Relaxed structures: Pnma ZrPtGe(101) on Ibam Ti6Ge5(010)

2 cells of ZrPtGe(101) on 2 of Ti6Ge5(010), with [010] along [100]; the film is strained by +2.2% and −0.5% in the plane and −0.5% along its normal. The learned potential PET-MAD placed the film on the substrate, for up to three pairs of terminations. DFT then relaxed up to 6 Å on each side of the interface, with the rest of the substrate held and the rest of the film rigid, and the same atoms of each slab alone.

The interface (64 Ge, 24 Pt, 48 Ti and 24 Zr atoms), relaxed in r2SCAN+rVV10:
160
Lattice="0 7.916 0 -10.4038 0 0 0 0 44.8" pbc="T T F"
Ge -6.499 0.007 6.994
Ge -1.297 0.007 6.994
Ge -9.099 7.912 6.994
Ge -3.897 7.912 6.994
Ti -7.806 2.16 7.611
Ti -2.604 2.16 7.611
Ti -5.206 5.759 7.61
Ti -0.004 5.759 7.61
Ge -5.203 3.044 7.662
Ge -0.002 3.044 7.662
Ge -7.801 4.876 7.665
Ge -2.599 4.876 7.665
Ti -10.403 0.971 9.225
Ti -5.201 0.971 9.225
Ti -7.8 6.945 9.225
Ti -2.598 6.945 9.225
Ti -9.103 3.961 9.789
Ti -6.502 3.955 9.792
Ti -3.901 3.961 9.789
Ti -1.3 3.955 9.792
Ge -7.805 1.6 10.148
Ge -2.603 1.6 10.148
Ge -5.202 6.315 10.148
Ge 0 6.315 10.148
Ge -10.401 2.409 11.517
Ge -5.199 2.409 11.517
Ge -7.801 5.505 11.518
Ge -2.599 5.505 11.518
Ti -9.103 0 11.808
Ti -6.502 0 11.808
Ti -3.901 0 11.808
Ti -1.3 0 11.808
Ti -7.803 3.061 12.644
Ti -2.601 3.061 12.644
Ti -5.202 4.855 12.644
Ti 0 4.855 12.644
Ge -7.803 0.768 13.892
Ge -2.601 0.768 13.892
Ge -5.202 7.148 13.892
Ge 0 7.148 13.892
Ti -5.202 1.917 13.974
Ti 0 1.917 13.974
Ti -7.803 5.999 13.974
Ti -2.601 5.999 13.974
Ge -9.103 3.958 15.033
Ge -6.502 3.958 15.033
Ge -3.901 3.958 15.033
Ge -1.3 3.958 15.033
Ti -7.803 1.917 16.091
Ti -2.601 1.917 16.091
Ti -5.202 5.999 16.091
Ti 0 5.999 16.091
Ge -5.202 0.768 16.173
Ge 0 0.768 16.173
Ge -7.803 7.148 16.173
Ge -2.601 7.148 16.173
Ti -0.001 3.041 17.436
Ti -7.787 4.856 17.421
Ti -2.577 4.858 17.436
Ti -5.208 3.042 17.457
Ti -9.097 0 18.245
Ti -6.492 0.016 18.266
Ti -3.897 7.913 18.251
Ti -1.292 7.911 18.271
Ge -7.839 2.4 18.568
Ge -2.609 2.384 18.584
Ge -10.356 5.505 18.556
Ge -5.188 5.51 18.582
Ge -10.383 1.62 19.913
Ge -7.772 6.298 19.857
Ge -2.618 6.294 19.868
Ge -5.158 1.553 19.977
Ti -6.509 3.893 20.234
Ti -1.291 3.98 20.203
Ti -3.918 3.93 20.337
Ti -9.089 3.962 20.368
Ti -10.313 7.005 20.84
Ti -7.748 0.935 20.865
Ti -5.181 6.96 20.946
Ti -2.591 0.876 20.978
Ge -2.392 3.065 22.324
Ti -7.838 5.641 22.283
Ti -10.25 2.201 22.435
Ge -5.375 4.839 22.419
Ge -0.211 4.934 22.426
Ti -2.813 5.858 22.358
Ti -5.064 2.029 22.513
Ge -7.633 2.895 22.611
Ge -8.877 0.08 23.09
Pt -1.005 7.751 23.13
Pt -3.767 0.005 23.594
Pt -3.704 4.005 24.133
Pt -9.577 3.69 24.452
Ge -8.54 6.009 24.582
Zr -1.729 1.915 24.799
Zr -6.512 7.83 24.911
Zr -6.533 4.043 25.029
Zr -1.413 5.772 24.959
Ge -4.558 1.899 25.208
Ge -4.407 6.056 25.224
Ge -0.588 7.886 26.512
Zr -8.955 1.896 26.551
Ge -0.603 3.856 26.66
Zr -3.464 3.928 26.979
Zr -9.037 5.917 27.029
Zr -3.435 7.907 26.959
Pt -5.779 1.945 27.373
Pt -5.728 5.901 27.41
Ge -7.285 3.9 27.739
Ge -7.271 7.888 27.711
Pt -1.351 1.899 28.01
Pt -1.378 5.912 28.064
Pt -9.59 3.864 28.89
Pt -9.613 7.913 28.914
Ge -3.691 1.946 29.051
Ge -3.702 5.914 29.06
Pt -5.241 3.931 29.472
Pt -5.241 7.889 29.472
Zr -7.507 1.93 29.882
Zr -7.507 5.888 29.882
Zr -2.051 3.921 30.149
Zr -2.051 7.879 30.149
Ge -10.318 1.941 30.259
Ge -10.318 5.899 30.259
Ge -6.598 3.911 31.61
Ge -6.598 7.869 31.61
Zr -4.46 1.932 31.716
Zr -4.46 5.89 31.716
Zr -9.405 3.926 31.986
Zr -9.405 7.883 31.986
Pt -1.275 1.929 32.392
Pt -1.275 5.887 32.392
Ge -2.828 3.899 32.822
Ge -2.828 7.857 32.822
Pt -7.331 1.937 33.001
Pt -7.331 5.895 33.001
Pt -5.095 3.906 33.854
Pt -5.095 7.864 33.854
Ge -9.712 1.935 34.067
Ge -9.712 5.893 34.067
Pt -0.878 3.913 34.57
Pt -0.878 7.871 34.57
Zr -2.996 1.923 34.931
Zr -2.996 5.881 34.931
Zr -8.041 3.912 35.042
Zr -8.041 7.87 35.042
Ge -5.892 1.926 35.12
Ge -5.892 5.884 35.12
Zr -10.289 1.93 36.825
Zr -10.289 5.888 36.825
Zr -5.199 3.908 37.032
Ge -1.882 3.905 36.995
Zr -5.199 7.866 37.032
Ge -1.882 7.863 36.995
Pt -7.248 1.943 37.19
Pt -7.248 5.901 37.19
Pt -3.256 1.924 37.525
Pt -3.256 5.882 37.525
Ge -8.58 3.921 37.829
Ge -8.58 7.879 37.829

The strained slab of Pnma ZrPtGe(101) alone (24 Ge, 24 Pt and 24 Zr atoms), relaxed in r2SCAN+rVV10:
72
Lattice="0 7.916 0 -10.4038 0 0 0 0 26.88" pbc="T T F"
Ge -8.372 1.849 6.436
Ge -8.371 5.807 6.436
Pt -3.192 3.828 6.925
Pt -3.193 7.786 6.925
Ge -4.714 1.849 7.346
Zr -1.298 1.849 7.332
Pt -9.641 3.828 7.311
Ge -4.714 5.807 7.346
Zr -1.298 5.807 7.332
Pt -9.641 7.786 7.31
Zr -6.67 3.827 7.499
Zr -6.67 7.785 7.499
Zr -8.87 1.847 9.28
Zr -8.87 5.805 9.28
Zr -3.586 3.831 9.439
Ge -0.54 3.827 9.39
Zr -3.586 7.789 9.439
Ge -0.54 7.786 9.39
Pt -5.643 1.849 9.791
Pt -5.642 5.807 9.791
Pt -1.602 1.849 10.319
Ge -7.169 3.826 10.259
Pt -1.602 5.807 10.319
Ge -7.169 7.784 10.259
Pt -9.455 3.826 11.428
Pt -9.455 7.784 11.428
Ge -3.692 1.856 11.6
Ge -3.692 5.814 11.6
Pt -5.189 3.84 11.969
Pt -5.189 7.798 11.969
Zr -7.455 1.838 12.379
Zr -7.455 5.796 12.379
Zr -1.999 3.83 12.646
Zr -1.999 7.788 12.646
Ge -10.266 1.849 12.756
Ge -10.266 5.807 12.756
Ge -6.546 3.82 14.107
Ge -6.546 7.778 14.107
Zr -4.408 1.84 14.214
Zr -4.408 5.798 14.214
Zr -9.353 3.834 14.483
Zr -9.353 7.792 14.483
Pt -1.223 1.837 14.889
Pt -1.223 5.795 14.889
Ge -2.776 3.807 15.319
Ge -2.776 7.765 15.319
Pt -7.279 1.845 15.498
Pt -7.279 5.804 15.498
Pt -5.043 3.814 16.351
Pt -5.043 7.772 16.351
Ge -9.66 1.844 16.564
Ge -9.66 5.802 16.564
Pt -0.826 3.822 17.067
Pt -0.826 7.779 17.067
Zr -2.945 1.831 17.428
Zr -2.945 5.789 17.428
Zr -7.989 3.821 17.539
Zr -7.989 7.779 17.539
Ge -5.84 1.834 17.617
Ge -5.84 5.792 17.617
Zr -10.237 1.839 19.322
Zr -10.237 5.797 19.322
Zr -5.147 3.817 19.529
Ge -1.83 3.813 19.492
Zr -5.147 7.775 19.529
Ge -1.83 7.771 19.492
Pt -7.196 1.851 19.687
Pt -7.196 5.809 19.687
Pt -3.204 1.833 20.022
Pt -3.204 5.791 20.022
Ge -8.528 3.83 20.326
Ge -8.528 7.788 20.326

The interface (64 Ge, 24 Pt, 48 Ti and 24 Zr atoms), relaxed in r2SCAN+rVV10:
160
Lattice="0 7.916 0 -10.4038 0 0 0 0 44.8" pbc="T T F"
Ge -6.499 0.007 6.975
Ge -1.297 0.007 6.975
Ge -9.099 7.912 6.975
Ge -3.897 7.912 6.975
Ti -7.806 2.16 7.593
Ti -2.604 2.16 7.593
Ge -5.203 3.044 7.643
Ge -0.002 3.044 7.643
Ge -7.801 4.876 7.646
Ge -2.599 4.876 7.646
Ti -5.206 5.759 7.591
Ti -0.004 5.759 7.591
Ti -10.403 0.971 9.206
Ti -5.201 0.971 9.206
Ti -7.8 6.945 9.207
Ti -2.598 6.945 9.207
Ti -9.103 3.961 9.77
Ti -6.502 3.955 9.773
Ti -3.901 3.961 9.77
Ti -1.3 3.955 9.773
Ge -7.805 1.6 10.13
Ge -2.603 1.6 10.13
Ge -5.202 6.315 10.129
Ge 0 6.315 10.129
Ge -10.401 2.409 11.498
Ge -5.199 2.409 11.498
Ge -7.801 5.505 11.499
Ge -2.599 5.505 11.499
Ti -9.103 0 11.789
Ti -6.502 0 11.789
Ti -3.901 0 11.789
Ti -1.3 0 11.789
Ti -7.803 3.061 12.626
Ti -2.601 3.061 12.626
Ti -5.202 4.855 12.626
Ti 0 4.855 12.626
Ge -7.803 0.768 13.873
Ge -2.601 0.768 13.873
Ge -5.202 7.148 13.873
Ge 0 7.148 13.873
Ti -5.202 1.917 13.955
Ti 0 1.917 13.955
Ti -7.803 5.999 13.955
Ti -2.601 5.999 13.955
Ge -9.103 3.958 15.014
Ge -6.502 3.958 15.014
Ge -3.901 3.958 15.014
Ge -1.3 3.958 15.014
Ti -7.803 1.917 16.072
Ti -2.601 1.917 16.072
Ti -5.202 5.999 16.072
Ti 0 5.999 16.072
Ge -5.202 0.768 16.155
Ge 0 0.768 16.155
Ge -7.803 7.148 16.155
Ge -2.601 7.148 16.155
Ti -10.391 3.051 17.412
Ti -5.198 3.059 17.401
Ti -7.811 4.86 17.41
Ti -2.612 4.867 17.421
Ti -6.51 7.915 18.242
Ti -1.295 7.911 18.217
Ti -9.105 7.903 18.268
Ti -3.898 7.911 18.268
Ge -7.809 2.393 18.535
Ge -2.53 2.398 18.543
Ge -5.228 5.531 18.537
Ge -0.043 5.506 18.554
Ge -5.199 1.638 19.869
Ge -0.065 1.559 19.947
Ge -7.789 6.262 19.934
Ge -2.538 6.376 19.967
Ti -3.831 3.98 20.103
Ti -9.171 3.933 20.185
Ti -6.505 3.941 20.253
Ti -1.29 3.966 20.424
Ti -7.88 0.81 20.802
Ti -2.636 1.002 20.88
Ti -10.383 6.934 20.88
Ti -5.127 7.113 20.869
Ge -4.961 4.943 22.132
Ge -8.004 2.87 22.184
Ti -5.48 2.329 22.325
Ti -7.491 5.475 22.438
Ti -0.207 1.929 22.523
Ge -2.817 3.118 22.467
Ti -2.27 6.023 22.528
Ge -10.195 4.903 22.596
Ge -6.528 7.822 23.033
Zr -3.856 1.034 24.2
Zr -9.148 7.056 24.266
Zr -8.833 3.211 24.648
Zr -4.062 4.955 24.583
Ge -6.051 3.078 24.822
Pt -0.555 1.129 24.93
Pt -0.748 5.068 24.999
Ge -2.182 7.064 25.104
Ge -2.106 3.022 25.245
Pt -6.845 5.51 25.344
Pt -6.697 0.673 25.4
Pt -4.49 7.016 26.368
Ge -8.967 1.085 26.531
Pt -4.283 2.987 26.619
Ge -9.036 5.138 26.589
Pt -0.129 7.08 27.038
Pt -0.098 3.096 27.07
Zr -2.393 1.011 27.388
Zr -2.366 5.093 27.401
Zr -7.301 3.074 27.607
Ge -5.247 5.061 27.736
Zr -7.362 7.026 27.693
Ge -5.263 1.033 27.777
Ge -1.492 3.059 29.142
Ge -1.492 7.017 29.142
Zr -9.757 1.079 29.248
Zr -9.757 5.037 29.248
Zr -4.298 3.073 29.518
Zr -4.298 7.031 29.518
Pt -6.573 1.077 29.924
Pt -6.573 5.035 29.924
Ge -8.125 3.047 30.354
Ge -8.125 7.005 30.354
Pt -2.154 1.079 30.583
Pt -2.154 5.037 30.583
Pt -0.074 3.068 31.364
Pt -0.074 7.026 31.364
Ge -4.507 1.105 31.59
Ge -4.507 5.062 31.59
Pt -6.064 3.079 32.019
Pt -6.064 7.037 32.019
Zr -8.329 1.077 32.429
Zr -8.329 5.035 32.429
Zr -2.873 3.069 32.696
Zr -2.873 7.027 32.696
Ge -0.737 1.089 32.806
Ge -0.737 5.047 32.806
Ge -7.451 3.06 34.163
Ge -7.451 7.018 34.163
Zr -5.318 1.088 34.266
Zr -5.318 5.046 34.266
Zr -10.276 3.062 34.605
Zr -10.276 7.02 34.605
Pt -2.082 1.087 34.896
Pt -2.082 5.045 34.896
Ge -3.705 3.065 35.311
Ge -3.705 7.023 35.311
Pt -8.14 1.083 35.577
Pt -8.14 5.041 35.577
Pt -6.026 3.068 36.384
Pt -6.026 7.026 36.384
Pt -1.778 3.063 36.928
Pt -1.778 7.021 36.928
Ge -0.22 1.084 36.972
Ge -0.22 5.042 36.972
Zr -3.776 1.086 37.3
Zr -3.776 5.044 37.3
Zr -8.715 3.068 37.496
Zr -8.715 7.026 37.496
Ge -6.631 1.09 37.87
Ge -6.631 5.048 37.87

The strained slab of Pnma ZrPtGe(101) alone (24 Ge, 24 Pt and 24 Zr atoms), relaxed in r2SCAN+rVV10:
72
Lattice="0 7.916 0 -10.4038 0 0 0 0 26.88" pbc="T T F"
Ge -5.959 3.048 6.522
Ge -5.957 7.005 6.523
Zr -3.873 1.07 6.919
Zr -3.873 5.026 6.919
Zr -8.84 3.046 7.126
Zr -8.839 7.004 7.126
Ge -1.953 3.046 7.399
Ge -1.955 7.005 7.405
Pt -0.463 1.067 7.523
Pt -0.463 5.025 7.523
Pt -6.617 1.068 7.996
Pt -6.617 5.027 7.996
Pt -4.489 3.049 8.84
Pt -4.488 7.007 8.841
Ge -8.895 1.067 9.094
Ge -8.895 5.025 9.094
Pt -0.06 3.045 9.553
Pt -0.061 7.003 9.552
Zr -2.335 1.067 9.819
Zr -2.335 5.023 9.819
Zr -7.28 3.047 10.162
Zr -7.281 7.005 10.163
Ge -5.157 1.072 10.255
Ge -5.157 5.03 10.255
Ge -1.463 3.041 11.611
Ge -1.463 6.999 11.611
Zr -9.729 1.062 11.717
Zr -9.729 5.02 11.717
Zr -4.27 3.056 11.987
Zr -4.27 7.013 11.987
Pt -6.544 1.059 12.393
Pt -6.544 5.017 12.393
Ge -8.097 3.029 12.823
Ge -8.097 6.987 12.823
Pt -2.125 1.061 13.052
Pt -2.125 5.019 13.052
Pt -0.045 3.05 13.833
Pt -0.045 7.008 13.833
Ge -4.479 1.087 14.059
Ge -4.479 5.045 14.059
Pt -6.035 3.061 14.488
Pt -6.035 7.019 14.488
Zr -8.301 1.06 14.898
Zr -8.301 5.018 14.898
Zr -2.845 3.051 15.165
Zr -2.845 7.009 15.165
Ge -0.708 1.071 15.275
Ge -0.708 5.029 15.275
Ge -7.422 3.042 16.632
Ge -7.422 7 16.632
Zr -5.29 1.07 16.735
Zr -5.29 5.028 16.735
Zr -10.248 3.045 17.074
Zr -10.248 7.003 17.074
Pt -2.053 1.069 17.365
Pt -2.053 5.027 17.365
Ge -3.676 3.047 17.78
Ge -3.676 7.005 17.78
Pt -8.112 1.065 18.046
Pt -8.112 5.023 18.046
Pt -5.997 3.05 18.853
Pt -5.997 7.008 18.853
Ge -0.191 1.067 19.441
Pt -1.749 3.045 19.398
Ge -0.191 5.025 19.441
Pt -1.749 7.003 19.398
Zr -3.747 1.068 19.769
Zr -3.747 5.026 19.769
Zr -8.687 3.05 19.965
Zr -8.687 7.008 19.965
Ge -6.603 1.072 20.339
Ge -6.603 5.03 20.339

The interface (64 Ge, 24 Pt, 48 Ti and 24 Zr atoms), relaxed in r2SCAN+rVV10:
160
Lattice="0 7.916 0 -10.4038 0 0 0 0 44.8" pbc="T T F"
Ge -10.399 2.789 7.031
Ge -5.197 2.789 7.031
Ge -7.802 5.13 7.025
Ge -2.6 5.13 7.025
Ti -7.798 2.583 7.152
Ti -2.596 2.583 7.152
Ti -5.202 5.338 7.157
Ti 0 5.338 7.157
Ti -5.202 0.961 8.781
Ti 0 0.961 8.781
Ti -7.804 6.952 8.777
Ti -2.602 6.952 8.777
Ti -9.103 3.962 9.251
Ti -6.502 3.958 9.253
Ti -3.901 3.962 9.251
Ti -1.3 3.958 9.253
Ge -7.803 1.57 9.522
Ge -2.601 1.57 9.522
Ge -5.203 6.345 9.526
Ge -0.001 6.345 9.526
Ge -10.402 2.418 10.988
Ge -5.2 2.418 10.988
Ge -7.803 5.497 10.989
Ge -2.601 5.497 10.989
Ti -9.105 0.001 11.252
Ti -6.503 0 11.252
Ti -3.903 0.001 11.252
Ti -1.301 0 11.252
Ti -7.803 3.061 12.098
Ti -2.601 3.061 12.098
Ti -5.202 4.855 12.098
Ti 0 4.855 12.098
Ge -7.803 0.768 13.345
Ge -2.601 0.768 13.345
Ge -5.202 7.148 13.345
Ge 0 7.148 13.345
Ti -5.202 1.917 13.428
Ti 0 1.917 13.428
Ti -7.803 5.999 13.428
Ti -2.601 5.999 13.428
Ge -9.103 3.958 14.486
Ge -6.502 3.958 14.486
Ge -3.901 3.958 14.486
Ge -1.3 3.958 14.486
Ti -7.803 1.917 15.545
Ti -2.601 1.917 15.545
Ti -5.202 5.999 15.545
Ti 0 5.999 15.545
Ge -5.202 0.768 15.627
Ge 0 0.768 15.627
Ge -7.803 7.148 15.627
Ge -2.601 7.148 15.627
Ti -5.202 3.061 16.875
Ti 0 3.061 16.875
Ti -7.803 4.855 16.875
Ti -2.601 4.855 16.875
Ti -9.108 7.907 17.733
Ti -6.516 7.911 17.706
Ti -3.904 7.9 17.724
Ti -1.3 7.9 17.711
Ge -7.809 2.433 18.018
Ge -2.59 2.449 17.987
Ge -10.392 5.472 18.018
Ge -5.226 5.479 18.007
Ge -0.032 1.62 19.343
Ge -5.257 1.655 19.305
Ge -7.789 6.298 19.399
Ge -2.569 6.31 19.407
Ti -3.88 3.981 19.744
Ti -9.101 3.932 19.813
Ti -1.296 3.97 19.834
Ti -6.52 3.963 19.857
Ti -2.714 1.098 20.205
Ti -5.178 7.005 20.218
Ti -7.894 1.003 20.287
Ti -10.331 6.893 20.269
Ti -5.154 2.196 21.823
Ge -5.119 4.942 21.799
Ti -0.048 2.082 21.91
Ge -1.418 0.003 22.005
Ge -2.668 3.039 21.954
Ge -10.283 4.81 21.978
Ti -7.715 5.755 22.029
Ge -7.897 3.045 22.055
Ti -2.573 5.716 22.116
Ge -6.51 0.106 22.205
Ge -3.914 7.902 22.366
Ge -9.156 7.827 22.785
Pt -1.132 3.694 23.861
Ge -5.714 5.63 24.082
Ge -5.786 1.745 24.228
Pt -0.881 7.689 24.299
Pt -7.298 3.727 24.437
Pt -7.149 7.574 24.546
Zr -9.495 5.55 24.713
Zr -9.418 1.853 24.867
Zr -3.992 3.656 24.96
Ge -1.942 1.773 25.245
Ge -1.991 5.654 25.174
Zr -3.947 7.685 25.152
Ge -8.552 7.643 26.598
Ge -8.528 3.722 26.665
Zr -6.428 5.654 26.742
Zr -6.452 1.712 26.793
Zr -0.943 3.723 26.958
Zr -0.95 7.674 27.064
Pt -3.215 1.731 27.437
Pt -3.209 5.69 27.387
Ge -4.742 3.701 27.734
Ge -4.78 7.653 27.791
Pt -9.235 1.709 28.026
Pt -9.241 5.696 28.013
Pt -7.086 3.706 28.875
Pt -7.115 7.644 28.869
Ge -1.151 1.748 29.081
Ge -1.154 5.673 29.083
Pt -2.712 3.714 29.485
Pt -2.712 7.672 29.485
Zr -4.978 1.713 29.895
Zr -4.978 5.671 29.895
Zr -9.925 3.705 30.162
Zr -9.925 7.662 30.162
Ge -7.788 1.724 30.272
Ge -7.788 5.682 30.272
Ge -4.068 3.694 31.623
Ge -4.068 7.652 31.623
Zr -1.93 1.715 31.729
Zr -1.93 5.673 31.729
Zr -6.875 3.709 31.999
Zr -6.875 7.667 31.999
Pt -9.149 1.712 32.405
Pt -9.149 5.67 32.405
Ge -0.298 3.682 32.835
Ge -0.298 7.64 32.835
Pt -4.802 1.72 33.014
Pt -4.802 5.678 33.014
Pt -2.566 3.689 33.866
Pt -2.566 7.647 33.866
Ge -7.183 1.719 34.08
Ge -7.183 5.677 34.08
Pt -8.753 3.696 34.583
Pt -8.753 7.654 34.583
Zr -0.467 1.706 34.944
Zr -0.467 5.664 34.944
Ge -3.362 1.709 35.133
Zr -5.511 3.695 35.055
Ge -3.362 5.667 35.133
Zr -5.511 7.653 35.055
Zr -7.76 1.713 36.838
Zr -7.76 5.671 36.838
Ge -9.756 3.688 37.008
Zr -2.669 3.691 37.045
Ge -9.756 7.646 37.008
Zr -2.669 7.649 37.045
Pt -4.718 1.726 37.203
Pt -4.718 5.684 37.203
Pt -0.727 1.708 37.538
Pt -0.727 5.665 37.538
Ge -6.051 3.704 37.842
Ge -6.051 7.662 37.842
